Relaxed surfaces of Pt3Te4 (R-3m)

Miller indices refer to the conventional cell with roughly a = 4.0 Å, c = 35.4 Å. A slab's termination, or an adsorbate's site, needn't be the most stable one. Unless it was free, the lattice is the bulk crystal's, which may come from another functional.

A (0001) slab (Pt3Te4), relaxed in r2SCAN with the first 4 atoms held:
7
Lattice="3.9961 0 0 -1.998 3.4607 0 0 0 23.5823" pbc="T T F"
Te 0 0 5.86
Pt 0 2.307 7.079
Pt 1.998 1.154 8.56
Te 0 0 9.775
Te 0 2.307 12.57
Pt 1.998 1.154 13.953
Te 0 0 15.35

A (0001) slab (Pt3Te4), relaxed in r2SCAN with the first 4 atoms held:
7
Lattice="3.9961 0 0 -1.998 3.4607 0 0 0 23.5823" pbc="T T F"
Te 0 0 5.858
Pt 1.998 1.154 7.256
Te 0 2.307 8.641
Te 0 0 11.307
Pt 1.998 1.154 12.538
Pt 0 2.307 14.015
Te 0 0 15.233

A (0001) slab with CO2H added as an adsorbate (CHO2Pt9Te12), relaxed in r2SCAN with the first 12 atoms held:
25
Lattice="0 6.9214 0 -5.9941 3.4607 0 0 0 23.5823" pbc="T T F"
Te 0 0 5.858
Te -1.998 3.461 5.858
Te -3.996 6.921 5.858
Pt -1.998 1.154 7.256
Pt -3.996 4.614 7.256
Pt 0 4.614 7.256
Te -3.996 2.307 8.641
Te 0 2.307 8.641
Te -1.998 5.768 8.641
Te 0 0 11.307
Te -1.998 3.461 11.307
Te -3.996 6.921 11.307
Pt -2.001 1.157 12.544
Pt -3.993 4.618 12.544
Pt 0 4.604 12.54
Pt -2.052 5.734 14.036
Pt -3.942 9.194 14.035
Pt 0 2.375 14.057
Te 0 0.003 15.058
Te -2.009 3.466 15.318
Te -3.985 6.927 15.318
H -5.967 5.277 17.318
C -5.988 10.294 17.329
O -0.001 5.775 17.869
O -5.972 4.543 17.955

A (0001) slab with CO2H added as an adsorbate (CHO2Pt9Te12), relaxed in r2SCAN with the first 12 atoms held:
25
Lattice="0 6.9214 0 -5.9941 3.4607 0 0 0 23.5823" pbc="T T F"
Te 0 0 5.86
Te -1.998 3.461 5.86
Te -3.996 6.921 5.86
Pt -3.996 2.307 7.079
Pt 0 2.307 7.079
Pt -1.998 5.768 7.079
Pt -1.998 1.154 8.56
Pt -3.996 4.614 8.56
Pt 0 4.614 8.56
Te 0 0 9.775
Te -1.998 3.461 9.775
Te -3.996 6.921 9.775
Te -1.835 5.855 12.491
Te -3.886 2.358 12.588
Te -5.893 5.8 12.594
Pt -3.849 4.681 13.923
Pt -1.921 1.183 13.988
Pt -5.91 8.109 13.955
Te -1.919 3.505 15.343
Te -3.931 6.954 15.347
Te -5.974 10.366 15.407
C -0.826 6.239 17.444
H -5.411 8.408 17.482
O -1.757 6.794 17.93
O -0.118 5.296 18.058
